Relaxed crystal structures

Y3CSb (Cmcm), relaxed in r2SCAN:
{"group": "Cmcm", "cell": {"a": 3.889, "b": 12.605, "c": 9.652}, "sites": [["Y", "4c", 0, 0.0521, 0.25], ["Y", "8f", 0, 0.3762, 0.049], ["C", "4a", 0, 0, 0], ["Sb", "4c", 0, 0.7484, 0.25]]}

Th3CSb (Cmcm), relaxed in r2SCAN:
{"group": "Cmcm", "cell": {"a": 4.036, "b": 12.687, "c": 10.245}, "sites": [["Th", "4c", 0, 0.0502, 0.25], ["Th", "8f", 0, 0.3722, 0.0441], ["C", "4a", 0, 0, 0], ["Sb", "4c", 0, 0.754, 0.25]]}

ThFe2SiC (Cmcm), relaxed in r2SCAN:
{"group": "Cmcm", "cell": {"a": 3.896, "b": 10.902, "c": 6.936}, "sites": [["Th", "4c", 0, 0.5517, 0.25], ["Fe", "8f", 0, 0.8338, 0.0652], ["C", "4a", 0, 0, 0], ["Si", "4c", 0, 0.2705, 0.25]]}

Ti3CSb (Cmcm), relaxed in PBEsol:
{"group": "Cmcm", "cell": {"a": 3.248, "b": 11.023, "c": 8.32}, "sites": [["Ti", "4c", 0, 0.0379, 0.25], ["Ti", "8f", 0, 0.3805, 0.0421], ["C", "4a", 0, 0, 0], ["Sb", "4c", 0, 0.7467, 0.25]]}

Cr3C2 (Cmcm), relaxed in PBEsol:
{"group": "Cmcm", "cell": {"a": 2.787, "b": 9.112, "c": 6.833}, "sites": [["Cr", "4c", 0, 0.0991, 0.25], ["Cr", "8f", 0, 0.3568, 0.07], ["C", "4a", 0, 0, 0], ["C", "4c", 0, 0.7465, 0.25]]}

ScZr2CTe (Cmcm), relaxed in r2SCAN:
{"group": "Cmcm", "cell": {"a": 3.549, "b": 11.821, "c": 8.957}, "sites": [["Sc", "4c", 0, 0.047, 0.25], ["Zr", "8f", 0, 0.3778, 0.048], ["C", "4a", 0, 0, 0], ["Te", "4c", 0, 0.745, 0.25]]}

Zr3CTe (Cmcm), relaxed in PBEsol:
{"group": "Cmcm", "cell": {"a": 3.512, "b": 11.742, "c": 8.861}, "sites": [["Zr", "4c", 0, 0.0473, 0.25], ["Zr", "8f", 0, 0.3762, 0.0493], ["C", "4a", 0, 0, 0], ["Te", "4c", 0, 0.7442, 0.25]]}

Nb3GeC (Cmcm), relaxed in PBEsol:
{"group": "Cmcm", "cell": {"a": 3.312, "b": 10.482, "c": 8.329}, "sites": [["Nb", "4c", 0, 0.0513, 0.25], ["Nb", "8f", 0, 0.3668, 0.0522], ["C", "4a", 0, 0, 0], ["Ge", "4c", 0, 0.7453, 0.25]]}

Th3CTe (Cmcm), relaxed in r2SCAN:
{"group": "Cmcm", "cell": {"a": 3.935, "b": 13.695, "c": 9.933}, "sites": [["Th", "4c", 0, 0.0555, 0.25], ["Th", "8f", 0, 0.3785, 0.0556], ["C", "4a", 0, 0, 0], ["Te", "4c", 0, 0.7441, 0.25]]}
